Relaxed crystal structures

C2F4 (P21/c), relaxed in optB86b-vdW:
{"group": "P2_1/c", "cell": {"a": 4.469, "b": 6.149, "c": 6.28, "beta": 118.43}, "sites": [["C", "4e", 0.1186, 0.029, 0.1103], ["F", "4e", 0.1015, 0.5192, 0.8105], ["F", "4e", 0.3955, 0.1409, 0.1523]]}

CF4 (I-43m), relaxed in optB86b-vdW:
{"group": "I-43m", "cell": {"a": 5.244}, "sites": [["C", "2a", 0, 0, 0], ["F", "8c", 0.1472, 0.1472, 0.1472]]}

CF4 (C2/c), relaxed in optB86b-vdW:
{"group": "C2/c", "cell": {"a": 8.469, "b": 4.263, "c": 8.29, "beta": 119.49}, "sites": [["C", "4e", 0, 0.1886, 0.25], ["F", "8f", 0.1005, 0.3696, 0.2038], ["F", "8f", 0.1086, 0.0072, 0.3941]]}

C2OF6 (C2), relaxed in optB86b-vdW:
{"group": "C2", "cell": {"a": 8.295, "b": 4.385, "c": 6.248, "beta": 105.57}, "sites": [["O", "2a", 0, 0.5, 0], ["C", "4c", 0.073, 0.3399, 0.1937], ["F", "4c", 0.1276, 0.5496, 0.3513], ["F", "4c", 0.2032, 0.1695, 0.1745], ["F", "4c", 0.9634, 0.1557, 0.2541]]}

SiC2F8 (C2), relaxed in optB86b-vdW:
{"group": "C2", "cell": {"a": 9.126, "b": 4.94, "c": 7.351, "beta": 107.23}, "sites": [["Si", "2a", 0, 0.5, 0], ["C", "4c", 0.06, 0.3036, 0.2382], ["F", "4c", 0.1403, 0.6853, -0.0072], ["F", "4c", 0.1116, 0.4877, 0.3808], ["F", "4c", 0.1743, 0.1224, 0.2514], ["F", "4c", 0.941, 0.1675, 0.2712]]}

CHF3 (R3m), relaxed in optB86b-vdW:
{"group": "R3m", "cell": {"a": 7.55, "c": 3.957}, "sites": [["C", "3a", 0, 0, 0], ["H", "3a", 0, 0, 0.2777], ["F", "9b", 0.9034, 0.0966, 0.8774]]}

CF4 (C2/c), relaxed in r2SCAN+rVV10:
{"group": "C2/c", "cell": {"a": 8.2, "b": 4.111, "c": 8.062, "beta": 119.53}, "sites": [["C", "4e", 0, 0.19, 0.25], ["F", "8f", 0.1043, 0.3759, 0.2049], ["F", "8f", 0.1099, 0.0036, 0.3976]]}
